Relaxed structures from a DFT study of an O vacancy near the interface of HfO2/SiO2 on Si(001)

They can include metastable forms and reference structures, such as a clean host or a free molecule. Learned potentials proposed many of the starting structures, and made any amorphous part.

A periodic cell (H4Hf33O129Si122, charge +2), relaxed in r2SCAN:
288
Lattice="10.8885 0 0 0 10.8885 0 1.0762 -0.3654 37.9438" pbc="T T T"
O 2.865 2.759 0.085
O 8.335 8.136 0.129
Si 4.037 3.888 0.289
Si 9.457 9.311 0.271
Si 1.612 1.761 0.415
Si 2.02 7.103 0.367
Si 4.12 9.431 0.404
Si 7.206 7.012 0.475
Si 7.51 1.83 0.592
Si 9.182 3.603 0.597
Si 0.249 8.187 1.53
Si 2.842 0.085 1.608
Si 8.484 0.05 1.724
Si 5.674 2.817 1.658
Si 3.03 5.502 1.705
Si 5.644 8.232 1.727
Si 0.114 2.798 1.836
Si 8.313 5.422 1.773
Si 4.277 1.41 2.977
Si 9.79 6.826 2.981
Si 1.542 9.565 2.989
Si 7.038 9.599 3.048
Si 6.938 4.142 3.148
Si 1.567 4.192 3.059
Si 4.355 6.835 3.113
Si 9.8 1.328 3.185
Si 5.636 0.057 4.38
Si 8.36 2.738 4.427
Si 2.933 2.772 4.369
Si 0.22 5.522 4.428
Si 2.924 8.218 4.372
Si 8.413 8.194 4.362
Si 0.27 -0.021 4.485
Si 5.655 5.499 4.524
Si 1.617 1.401 5.782
Si 6.994 1.393 5.77
Si 4.262 4.11 5.791
Si 9.743 4.12 5.765
Si 1.579 6.874 5.769
Si 7.068 6.864 5.798
Si 9.747 9.527 5.785
Si 4.293 9.569 5.756
Si 8.373 0.025 7.102
Si 0.222 2.755 7.123
Si 5.646 2.755 7.127
Si 2.921 5.5 7.122
Si 5.671 8.217 7.13
Si 2.96 0.043 7.152
Si 8.402 5.475 7.155
Si 0.217 8.186 7.151
Si 4.328 1.399 8.514
Si 9.727 1.386 8.468
Si 1.575 4.141 8.478
Si 7.007 4.106 8.488
Si 4.305 6.833 8.486
Si 9.757 6.833 8.525
Si 1.581 9.552 8.492
Si 7.041 9.571 8.491
Si 11.065 0 9.821
Si 8.353 2.73 9.842
Si 2.967 2.807 9.821
Si 5.708 0.042 9.859
Si 5.659 5.468 9.856
Si 11.113 5.467 9.871
Si 2.961 8.202 9.853
Si 8.379 8.2 9.866
Si 1.575 1.403 11.057
Si 9.694 4.112 11.177
Si 1.595 6.839 11.214
Si 7.005 6.838 11.216
Si 4.373 9.549 11.194
Si 7.037 1.375 11.279
Si 4.328 4.122 11.263
Si 9.714 9.555 11.261
Si 2.989 0.113 12.381
Si 11.063 2.676 12.408
Si 5.688 2.744 12.649
Si 2.974 5.525 12.598
Si 8.363 5.49 12.569
Si 5.696 8.188 12.637
Si 11.116 8.191 12.575
Si 8.336 -0.024 12.693
Si 1.522 4.056 13.692
Si 1.695 9.625 13.713
Si 4.291 1.33 13.928
Si 9.799 1.345 13.909
Si 7.044 4.131 14.007
Si 9.745 6.84 13.953
Si 4.277 6.902 14.053
Si 7.012 9.5 14.164
Si 2.617 2.531 15.037
Si 0.577 0.2 15.122
Si 10.945 5.191 15.078
Si 8.748 2.983 15.181
Si 3.298 8.767 15.18
Si 5.095 10.411 15.238
Si 5.888 5.747 15.312
Si 8.239 7.865 15.482
O 1.578 1.4 15.627
O 9.856 4.094 15.714
O 7.062 6.778 15.791
H 0.842 5.808 16.173
O 3.039 3.404 16.358
O 8.174 2.205 16.512
O 11.176 10.219 16.501
H 5.351 -0.055 16.648
O 2.482 8.609 16.638
O 5.223 5.303 16.742
O 8.876 8.104 17.009
Si 1.269 9.327 17.444
Si 2.585 3.415 17.898
Si 7.893 2.655 18.026
O 10.008 5.921 18.05
O 6.442 3.38 18.061
O 1.067 4.001 18.093
Si 5.336 4.557 18.146
Si 9.793 7.517 18.207
O 11.237 8.233 18.205
O 2.663 1.903 18.45
O 9.216 3.476 18.529
O 3.82 4.195 18.642
Si 10.493 4.49 18.637
O 1.936 10.247 18.603
O 7.678 1.389 18.992
O 5.966 5.481 19.34
Si 2.054 0.758 19.367
O 9.105 7.777 19.706
O 0.571 1.303 19.831
O 6.79 10.031 20.047
O 10.713 4.691 20.238
Si 7.634 0.513 20.323
O 9.209 0.214 20.698
O 2.958 0.553 20.701
Si 6.354 5.086 20.852
Si 10.536 1.013 21.095
O 7.804 4.467 21.219
Si 9.23 7.955 21.303
Hf 6.041 8.713 21.273
O 5.235 4.054 21.479
O 6.324 6.555 21.571
O 7.062 1.233 21.656
Hf 9.729 4.432 21.829
O 3.247 5.725 21.767
O 4.188 8.226 21.944
O 10.294 8.968 21.857
O 10.151 2.363 22.008
O 2.712 3.14 22.126
O 9.355 6.518 22.117
O 7.84 8.432 22.094
Si 3.833 4.287 22.208
O 1.629 7.783 22.155
O 11.451 0.306 22.272
Si 3.059 7.185 22.41
Hf 2.878 1.03 22.579
O 5.596 10.107 22.631
O 11.245 4.854 23.2
Hf 0.781 9.242 23.192
Hf 7.564 6.546 23.325
Hf 6.555 0.81 23.519
O 2.739 10.049 23.526
O 4.637 1.632 23.559
O 1.575 1.833 23.893
O 3.838 4.402 23.905
O 6.422 4.92 23.874
Hf 10.406 1.575 24.023
O 8.39 1.994 24.029
O 8.837 4.865 24.055
O 3.358 7.142 24.082
O 5.893 7.54 24.104
Hf 1.766 3.841 24.216
Hf 4.583 9.173 24.209
O 11.481 7.81 24.677
O 10.518 10.561 24.682
Hf 10.412 6.044 24.789
O 8.717 7.413 24.798
O 6.516 10.116 24.924
Hf 7.497 3.584 25.044
Hf 4.987 5.877 24.999
O 10.919 3.078 25.319
O 6.456 1.734 25.464
O 1.332 5.459 25.516
O 4.272 0.088 25.627
Hf 4.42 2.344 25.598
O 2.607 3.055 25.961
Hf 2.169 7.284 26.028
O 5.54 4.015 26.058
O 3.773 8.63 26.113
O 6.603 6.287 26.319
O 3.695 5.919 26.526
Hf 8.25 7.537 26.745
Hf 10.64 10.432 26.719
Hf 6.115 -0.032 26.786
O 9.875 6.104 26.794
O 1.376 9.115 26.848
O 1.513 0.719 26.876
O 9.783 1.347 26.893
O 7.969 3.79 26.949
Hf 0.965 2.661 27.224
Hf 3.061 10.283 27.154
O 4.637 1.564 27.447
O 9.8 8.684 27.359
O 6.915 8.995 27.435
Hf 6.449 4.996 27.888
O 1.921 7.003 28.098
O 7.075 1.103 28.237
O 10.326 3.707 28.203
Hf 8.77 2.32 28.317
O 2.21 3.812 28.36
O 4.8 10.085 28.403
Hf 3.294 5.559 28.543
O 7.942 6.294 28.523
O 4.847 3.995 28.713
Hf 9.765 5.543 28.804
O 5.154 6.552 28.782
Hf 11.48 8.558 28.894
O 10.55 10.448 28.855
Hf 5.822 8.391 29.124
O 2.361 9.74 29.074
Hf 5.56 2.214 29.172
O 0.987 1.837 29.355
O 7.329 3.535 29.369
O 10.711 6.95 29.777
O 3.861 1.438 29.977
O 9.226 1.839 30.221
Hf 2.371 2.972 30.24
O 7.372 8.429 30.266
O 2.761 5.143 30.391
Hf 3.451 10.394 30.511
Hf 10.846 0.496 30.598
O 9.574 4.577 30.747
O 4.659 8.838 30.793
O 11.523 9.291 30.863
O 5.88 2.542 31.261
Hf 7.934 3.242 31.429
O 1.941 0.833 31.579
O 1.073 3.608 31.695
Si 7.662 8.477 31.852
O 3.555 3.424 32.026
Si 10.618 4.456 31.98
O 7.085 4.957 32.028
O 9.098 7.84 32.142
O 2.46 7.28 32.151
Hf 11.068 7.897 32.22
O 9.868 0.148 32.312
O 7.445 9.999 32.331
Si 4.851 2.617 32.54
Hf 2.59 5.241 32.469
O 11.277 5.837 32.48
O 6.453 7.616 32.632
O 3.153 9.855 32.628
O 7.804 1.734 32.654
O 4.246 1.138 32.886
O 4.719 5.967 32.885
Hf 4.097 8.008 32.924
Si 8.398 0.272 32.972
Si 2.737 0.498 33.004
Si 6.383 5.971 33.044
O 9.752 3.617 33.082
O 5.443 3.351 33.857
O 11.135 8.805 33.92
O 1.903 0.807 34.302
O 2.409 5.285 34.402
O 7.188 5.915 34.449
O 8.244 0.092 34.58
O 3.447 7.671 34.738
Si 9.969 3.466 34.769
O 11.501 2.913 35.056
O 9.257 7.509 35.198
O 8.761 2.541 35.258
O 3.469 2.581 35.285
O 9.623 4.962 35.253
Si 5.1 2.831 35.4
Si 2.452 6.534 35.434
Si 10.725 8.217 35.385
O 6.176 1.593 35.515
Si 1.947 1.984 35.453
Si 8.47 6.112 35.461
Si 7.789 1.271 35.599
O 11.84 7.086 35.669
O 5.437 3.851 36.613
O 10.787 9.296 36.602
O 1.871 1.281 36.896
O 2.879 5.966 36.876
O 7.84 6.049 36.942
O 8.141 0.813 37.082
H 5.843 9.637 37.133
H 10.713 3.637 37.19
O 4.111 7.936 37.848

A periodic cell (H4Hf33O129Si122, charge +2), relaxed in HSE06:
288
Lattice="10.8885 0 0 0 10.8885 0 1.0762 -0.3654 37.9438" pbc="T T T"
O 2.871 2.736 0.125
O 8.343 8.114 0.185
Si 4.041 3.864 0.316
Si 9.463 9.288 0.314
Si 1.618 1.739 0.436
Si 2.027 7.09 0.388
Si 4.127 9.416 0.434
Si 7.204 7 0.512
Si 7.511 1.807 0.615
Si 9.177 3.578 0.634
Si 2.846 0.067 1.631
Si 0.258 8.166 1.559
Si 8.485 0.029 1.75
Si 5.677 2.795 1.681
Si 3.034 5.482 1.721
Si 8.312 5.401 1.798
Si 5.646 8.218 1.758
Si 0.117 2.775 1.855
Si 4.282 1.389 2.994
Si 9.797 6.802 2.997
Si 1.549 9.545 3.007
Si 1.572 4.172 3.07
Si 4.359 6.812 3.13
Si 7.043 9.581 3.071
Si 9.807 1.306 3.2
Si 6.941 4.119 3.166
Si 5.641 0.038 4.393
Si 8.368 2.717 4.434
Si 2.939 2.753 4.376
Si 0.226 5.499 4.436
Si 2.931 8.198 4.382
Si 8.422 8.171 4.371
Si 0.277 -0.042 4.497
Si 5.659 5.478 4.537
Si 1.626 1.381 5.784
Si 7.002 1.372 5.774
Si 4.267 4.088 5.796
Si 9.751 4.097 5.768
Si 7.077 6.842 5.801
Si 1.586 6.853 5.77
Si 4.301 9.547 5.76
Si 9.755 9.503 5.788
Si 2.97 0.023 7.149
Si 8.383 0.002 7.098
Si 0.232 2.734 7.12
Si 5.655 2.735 7.124
Si 2.928 5.48 7.119
Si 0.227 8.164 7.149
Si 5.681 8.196 7.126
Si 8.412 5.453 7.152
Si 4.338 1.379 8.506
Si 9.737 1.362 8.457
Si 1.584 4.119 8.47
Si 7.018 4.084 8.479
Si 4.315 6.811 8.473
Si 9.769 6.809 8.517
Si 1.593 9.53 8.481
Si 7.053 9.548 8.484
Si 5.722 0.024 9.843
Si 11.078 -0.022 9.803
Si 8.366 2.707 9.825
Si 2.979 2.788 9.808
Si 5.668 5.446 9.837
Si 2.974 8.181 9.834
Si 11.123 5.444 9.859
Si 8.393 8.175 9.852
Si 1.586 1.382 11.035
Si 4.341 4.102 11.245
Si 9.706 4.084 11.158
Si 1.611 6.817 11.19
Si 7.017 6.809 11.19
Si 4.388 9.528 11.166
Si 9.732 9.532 11.237
Si 7.052 1.357 11.259
Si 3.003 0.09 12.348
Si 11.078 2.654 12.386
Si 8.367 5.454 12.541
Si 11.133 8.165 12.544
Si 5.704 2.728 12.624
Si 2.988 5.508 12.573
Si 5.715 8.17 12.597
Si 8.357 -0.044 12.658
Si 1.541 4.036 13.667
Si 1.714 9.6 13.678
Si 4.308 1.307 13.886
Si 9.815 1.319 13.882
Si 9.757 6.804 13.9
Si 7.054 4.104 13.996
Si 4.299 6.891 14.009
Si 7.037 9.476 14.112
Si 2.64 2.504 15
Si 10.946 5.161 15.039
Si 0.601 0.178 15.082
Si 3.34 8.762 15.127
Si 8.76 2.945 15.164
Si 5.131 10.394 15.181
Si 5.904 5.747 15.279
Si 8.263 7.841 15.417
O 1.597 1.38 15.577
O 9.862 4.065 15.68
O 7.085 6.768 15.753
H 0.83 5.788 16.135
O 3.065 3.355 16.334
O 8.213 2.155 16.506
O 11.222 10.206 16.466
H 5.384 -0.081 16.593
O 2.56 8.635 16.604
O 5.211 5.344 16.711
O 8.935 8.091 16.922
Si 1.326 9.321 17.398
Si 2.585 3.396 17.863
O 6.435 3.387 17.934
Si 7.879 2.656 17.992
O 1.065 3.987 18.026
O 10.025 5.912 18.028
Si 5.332 4.553 18.085
Si 9.85 7.516 18.123
O 11.313 8.185 18.11
O 2.634 1.903 18.459
O 9.187 3.493 18.505
O 3.824 4.186 18.594
Si 10.499 4.472 18.59
O 1.95 10.234 18.586
O 7.6 1.464 19.039
O 5.999 5.437 19.297
Si 2.03 0.741 19.358
O 9.178 7.86 19.6
O 11.42 1.248 19.81
O 6.677 10.109 20.108
O 10.74 4.625 20.187
Si 7.565 0.569 20.357
O 9.138 0.246 20.691
O 2.928 0.555 20.697
Si 6.26 5.137 20.842
Si 10.488 1.013 21.078
Si 9.27 7.967 21.196
Hf 5.979 8.766 21.329
O 5.186 4.067 21.446
O 7.731 4.71 21.41
O 6.081 6.602 21.553
O 7.012 1.258 21.716
O 3.225 5.774 21.718
Hf 9.811 4.452 21.821
O 9.45 6.514 21.934
O 7.817 8.317 21.928
O 10.233 9.013 21.859
O 10.109 2.377 21.968
O 4.104 8.329 21.991
O 2.702 3.175 22.09
Si 3.797 4.336 22.191
O 1.578 7.809 22.175
O 11.387 0.33 22.271
Si 3.006 7.209 22.396
Hf 2.861 1.102 22.558
O 5.662 10.043 22.839
Hf 7.617 6.389 23.046
O 11.243 4.869 23.181
Hf 0.697 9.262 23.223
O 2.652 10.105 23.517
Hf 6.586 0.811 23.59
O 4.61 1.615 23.58
O 1.564 1.878 23.851
O 3.815 4.463 23.869
O 6.419 4.977 23.869
Hf 10.418 1.593 24.003
O 8.867 4.822 23.995
O 8.387 1.987 24.052
O 3.369 7.168 24.052
Hf 1.753 3.879 24.229
O 5.96 7.675 24.23
Hf 4.328 9.148 24.182
O 8.712 7.327 24.478
O 11.455 7.83 24.712
O 10.6 10.625 24.689
Hf 10.349 6.076 24.899
Hf 7.488 3.617 25.033
Hf 5.004 5.919 25.028
O 6.956 10.177 25.091
O 10.92 3.068 25.33
O 6.433 1.782 25.449
O 1.357 5.463 25.464
O 4.394 -0.029 25.636
Hf 4.419 2.405 25.595
Hf 7.512 8.295 25.784
O 2.598 3.07 25.949
O 5.531 4.062 25.968
O 3.554 8.65 26.079
Hf 2.057 7.234 26.158
O 6.606 6.426 26.344
O 3.684 5.959 26.532
O 9.089 9.09 26.626
O 1.594 0.701 26.849
Hf 10.522 10.351 26.75
Hf 6.115 0.089 26.867
O 7.98 3.851 26.918
O 10.188 6.281 26.879
O 1.219 9.042 27.037
O 9.903 1.355 27.057
Hf 0.963 2.615 27.244
Hf 3.032 10.294 27.203
O 4.647 1.603 27.421
O 6.502 9.028 27.4
Hf 6.592 5.156 27.928
O 10.353 3.759 28.218
O 2.023 6.982 28.223
O 7.088 1.177 28.256
Hf 8.812 2.408 28.361
O 2.251 3.738 28.392
O 4.956 4.06 28.627
Hf 3.379 5.479 28.57
O 4.752 10.233 28.587
Hf 9.865 5.666 28.766
O 8.007 6.124 28.807
O 5.165 6.587 28.823
O 10.463 10.149 28.876
Hf 11.705 8.533 29.103
O 2.395 9.856 29.142
Hf 5.585 2.299 29.187
Hf 5.773 8.427 29.204
O 0.957 1.767 29.359
O 7.342 3.507 29.421
O 10.758 7.01 29.926
O 3.87 1.558 29.992
O 9.243 1.779 30.204
Hf 2.318 2.941 30.294
O 7.359 8.499 30.275
O 2.801 5.091 30.405
Hf 3.55 10.5 30.547
Hf 10.809 0.424 30.568
O 9.604 4.546 30.788
O 4.628 8.849 30.857
O 11.629 9.322 30.988
O 5.878 2.587 31.282
Hf 7.942 3.295 31.447
O 1.949 0.871 31.578
O 1.083 3.638 31.764
Si 7.645 8.518 31.862
Si 10.615 4.464 32.035
O 3.535 3.424 32.077
O 7.087 4.975 32.086
O 2.453 7.271 32.161
O 9.08 7.897 32.164
O 9.862 0.131 32.295
Hf 11.04 7.888 32.267
O 7.421 10.035 32.349
Hf 2.579 5.242 32.493
O 11.267 5.844 32.544
O 7.835 1.759 32.645
Si 4.845 2.632 32.554
O 6.453 7.641 32.64
O 3.152 9.882 32.654
O 4.247 1.134 32.85
O 4.725 5.995 32.922
Hf 4.068 8.023 32.945
Si 8.401 0.296 32.971
Si 2.724 0.518 33.011
O 9.769 3.63 33.149
Si 6.383 6.006 33.078
O 5.439 3.33 33.885
O 11.126 8.785 33.973
O 1.896 0.84 34.306
O 2.42 5.295 34.425
O 7.181 5.956 34.486
O 8.264 0.113 34.579
Si 9.975 3.474 34.824
O 3.423 7.688 34.762
O 11.508 2.924 35.121
O 8.776 2.538 35.305
O 3.481 2.56 35.319
O 9.601 4.96 35.315
O 9.257 7.505 35.254
Si 5.108 2.811 35.425
Si 10.728 8.202 35.435
O 6.192 1.582 35.536
Si 1.952 1.985 35.483
Si 8.458 6.118 35.506
Si 2.454 6.539 35.457
Si 7.804 1.267 35.62
O 11.84 7.07 35.716
O 5.442 3.821 36.645
O 10.794 9.276 36.653
O 1.886 1.26 36.916
O 2.892 5.968 36.895
O 7.821 6.056 36.983
O 8.146 0.799 37.103
H 10.702 3.615 37.227
H 5.851 9.619 37.164
O 4.117 7.925 37.889

A periodic cell (H4Hf33O129Si122, charge +2), relaxed in HSE06:
288
Lattice="10.8885 0 0 0 10.8885 0 1.0762 -0.3654 37.9438" pbc="T T T"
O 2.865 2.73 0.103
O 8.334 8.112 0.164
Si 4.034 3.859 0.296
Si 9.457 9.283 0.296
Si 1.613 1.732 0.417
Si 2.015 7.082 0.379
Si 4.114 9.408 0.426
Si 7.206 6.988 0.493
Si 7.506 1.809 0.609
Si 9.173 3.576 0.623
Si 2.837 0.063 1.623
Si 0.247 8.161 1.551
Si 8.476 0.024 1.737
Si 5.667 2.793 1.671
Si 3.025 5.474 1.711
Si 5.639 8.205 1.741
Si 0.112 2.767 1.841
Si 8.308 5.398 1.792
Si 4.271 1.387 2.988
Si 9.787 6.801 2.995
Si 1.536 9.543 3.002
Si 1.562 4.165 3.063
Si 4.349 6.807 3.121
Si 7.032 9.574 3.059
Si 9.796 1.302 3.191
Si 6.93 4.118 3.16
Si 5.63 0.033 4.386
Si 2.927 2.75 4.375
Si 8.356 2.714 4.429
Si 0.216 5.494 4.433
Si 2.919 8.194 4.377
Si 8.408 8.17 4.37
Si 5.647 5.475 4.533
Si 0.263 10.844 4.494
Si 1.61 1.379 5.785
Si 6.988 1.37 5.773
Si 4.254 4.087 5.797
Si 9.736 4.096 5.767
Si 7.061 6.841 5.802
Si 1.573 6.85 5.771
Si 4.287 9.545 5.759
Si 9.74 9.503 5.79
Si 8.367 0.002 7.103
Si 0.216 2.733 7.124
Si 5.639 2.733 7.127
Si 2.914 5.479 7.124
Si 5.665 8.195 7.13
Si 2.954 0.021 7.151
Si 8.396 5.452 7.155
Si 0.211 8.162 7.151
Si 4.32 1.379 8.512
Si 9.719 1.364 8.466
Si 1.567 4.119 8.477
Si 7 4.084 8.485
Si 4.298 6.812 8.483
Si 9.751 6.81 8.523
Si 1.574 9.53 8.488
Si 7.035 9.55 8.491
Si 11.058 -0.022 9.814
Si 8.347 2.709 9.838
Si 2.959 2.787 9.818
Si 5.651 5.446 9.848
Si 2.955 8.183 9.845
Si 5.702 0.024 9.853
Si 11.105 5.445 9.868
Si 8.373 8.178 9.862
Si 1.564 1.382 11.05
Si 9.685 4.09 11.173
Si 1.589 6.821 11.203
Si 6.997 6.814 11.205
Si 4.366 9.533 11.182
Si 7.031 1.357 11.273
Si 4.321 4.103 11.256
Si 9.709 9.536 11.252
Si 2.981 0.094 12.368
Si 11.053 2.654 12.403
Si 5.681 2.728 12.64
Si 2.967 5.509 12.585
Si 8.35 5.465 12.56
Si 5.691 8.173 12.616
Si 11.11 8.17 12.562
Si 8.332 -0.042 12.68
Si 1.518 4.038 13.678
Si 1.686 9.607 13.699
Si 4.282 1.312 13.911
Si 9.785 1.325 13.907
Si 9.736 6.817 13.931
Si 7.032 4.112 14.006
Si 4.271 6.895 14.028
Si 7.008 9.477 14.139
Si 2.613 2.515 15.025
Si 0.574 0.186 15.106
Si 10.93 5.167 15.055
Si 8.732 2.959 15.188
Si 3.297 8.758 15.158
Si 5.095 10.392 15.207
Si 5.879 5.749 15.293
Si 8.238 7.848 15.46
O 1.572 1.387 15.6
O 9.844 4.073 15.691
O 7.062 6.766 15.769
H 0.825 5.781 16.151
O 3.027 3.378 16.354
O 8.174 2.196 16.538
O 11.19 10.216 16.492
H 5.355 -0.08 16.617
O 2.498 8.616 16.626
O 5.19 5.337 16.721
O 8.885 8.093 16.98
Si 1.285 9.329 17.433
Si 2.585 3.409 17.894
Si 7.878 2.686 18.037
O 6.456 3.456 18.022
O 10.02 5.922 18.028
O 1.069 3.998 18.096
Si 5.324 4.601 18.125
Si 9.805 7.517 18.18
O 11.248 8.232 18.181
O 2.667 1.908 18.47
O 9.216 3.485 18.537
O 3.819 4.204 18.62
Si 10.498 4.498 18.631
O 1.947 10.246 18.597
O 7.585 1.473 19.055
O 5.941 5.534 19.32
Si 2.06 0.75 19.373
O 9.121 7.781 19.679
O 0.575 1.287 19.828
O 6.71 10.103 20.118
O 10.704 4.72 20.228
Si 7.592 0.569 20.367
O 9.179 0.257 20.648
O 2.957 0.549 20.712
Si 6.319 5.17 20.837
Si 10.504 1.042 21.07
O 7.775 4.595 21.236
Si 9.241 7.971 21.271
Hf 6.022 8.78 21.362
O 5.22 4.122 21.459
O 6.241 6.633 21.567
O 7.076 1.23 21.748
O 3.227 5.788 21.703
Hf 9.714 4.469 21.816
O 10.272 9.015 21.819
O 10.119 2.401 21.962
O 4.132 8.317 21.989
O 2.732 3.186 22.092
O 9.38 6.558 22.116
O 1.587 7.836 22.139
O 7.847 8.428 22.056
Si 3.818 4.357 22.177
O 11.374 0.348 22.282
Si 3.004 7.221 22.376
Hf 2.896 1.11 22.574
O 5.708 10.039 22.901
O 11.228 4.864 23.189
Hf 0.722 9.295 23.188
Hf 7.551 6.581 23.297
O 2.671 10.111 23.537
Hf 6.672 0.815 23.645
O 4.6 1.615 23.617
O 1.567 1.893 23.841
O 3.813 4.495 23.86
O 6.402 4.979 23.86
Hf 10.415 1.614 23.987
O 8.424 2.113 24.04
O 8.823 4.919 24.017
O 3.297 7.166 24.051
O 5.867 7.589 24.143
Hf 1.769 3.885 24.224
Hf 4.381 9.099 24.164
O 11.457 7.856 24.68
O 10.574 10.622 24.689
Hf 10.396 6.085 24.753
O 8.701 7.425 24.768
Hf 7.49 3.669 25.04
Hf 4.975 5.909 25.007
O 7.344 10.422 25.105
O 10.945 3.082 25.315
O 6.448 1.87 25.438
O 1.299 5.485 25.499
O 4.612 -0.15 25.572
Hf 4.449 2.354 25.613
O 2.625 3.08 25.935
O 5.502 4.059 26.044
Hf 2.11 7.292 26.072
O 3.7 8.607 26.107
O 6.627 6.268 26.305
O 3.664 5.952 26.518
Hf 6.344 -0.067 26.735
Hf 8.26 7.559 26.718
Hf 10.692 10.44 26.715
O 9.868 6.144 26.772
O 1.635 0.715 26.86
O 1.401 9.137 26.905
O 9.922 1.387 26.984
O 7.97 3.811 26.952
Hf 0.981 2.641 27.212
Hf 3.183 10.298 27.189
O 9.787 8.729 27.328
O 4.601 1.436 27.391
O 6.867 8.938 27.446
Hf 6.464 5.005 27.894
O 1.898 6.97 28.115
O 7.113 1.141 28.207
O 10.354 3.751 28.198
Hf 8.811 2.369 28.326
O 2.226 3.788 28.361
Hf 3.293 5.53 28.531
O 7.948 6.313 28.514
O 4.83 10.077 28.556
O 4.855 3.946 28.651
Hf 9.776 5.577 28.796
O 5.154 6.515 28.784
Hf 11.507 8.58 28.915
O 10.584 10.437 28.862
Hf 5.558 2.184 29.14
O 2.405 9.732 29.071
Hf 5.829 8.351 29.174
O 0.985 1.839 29.359
O 7.327 3.538 29.371
O 10.701 6.978 29.778
O 3.868 1.441 29.958
O 9.235 1.851 30.219
Hf 2.377 2.958 30.244
O 7.385 8.419 30.296
O 2.8 5.121 30.389
Hf 3.522 10.368 30.497
Hf 10.864 0.494 30.601
O 9.578 4.583 30.748
O 4.66 8.761 30.837
O 11.548 9.294 30.877
O 5.88 2.537 31.235
Hf 7.933 3.242 31.421
O 1.967 0.822 31.561
O 1.083 3.622 31.689
Si 7.681 8.472 31.878
O 3.557 3.409 32.033
Si 10.623 4.459 31.979
O 7.093 4.948 32.046
O 2.467 7.266 32.174
O 9.121 7.85 32.16
Hf 11.088 7.902 32.239
O 9.87 0.151 32.302
O 7.454 9.994 32.344
Si 4.86 2.606 32.525
Hf 2.592 5.233 32.47
O 11.285 5.838 32.472
O 7.808 1.729 32.641
O 3.179 9.847 32.621
O 6.483 7.607 32.662
O 4.266 1.121 32.856
O 4.741 5.967 32.902
Hf 4.109 7.993 32.941
Si 8.406 0.275 32.97
Si 2.757 0.487 32.985
O 9.778 3.618 33.09
Si 6.402 5.964 33.064
O 5.447 3.322 33.852
O 11.137 8.794 33.946
O 1.925 0.803 34.282
O 2.424 5.285 34.402
O 7.206 5.898 34.466
O 8.261 0.093 34.577
Si 9.991 3.453 34.774
O 3.458 7.663 34.757
O 11.519 2.894 35.069
O 9.272 7.485 35.223
O 8.786 2.526 35.254
O 3.486 2.551 35.288
O 9.634 4.941 35.27
Si 5.112 2.806 35.397
Si 2.466 6.526 35.441
Si 10.736 8.198 35.407
O 6.199 1.582 35.511
Si 1.964 1.959 35.451
Si 8.485 6.091 35.481
Si 7.809 1.265 35.601
O 11.856 7.073 35.676
O 5.437 3.814 36.622
O 10.793 9.265 36.631
O 1.889 1.251 36.89
O 2.882 5.956 36.885
O 7.852 6.028 36.959
O 8.151 0.816 37.087
H 10.69 3.603 37.209
H 5.836 9.613 37.155
O 4.102 7.918 37.878
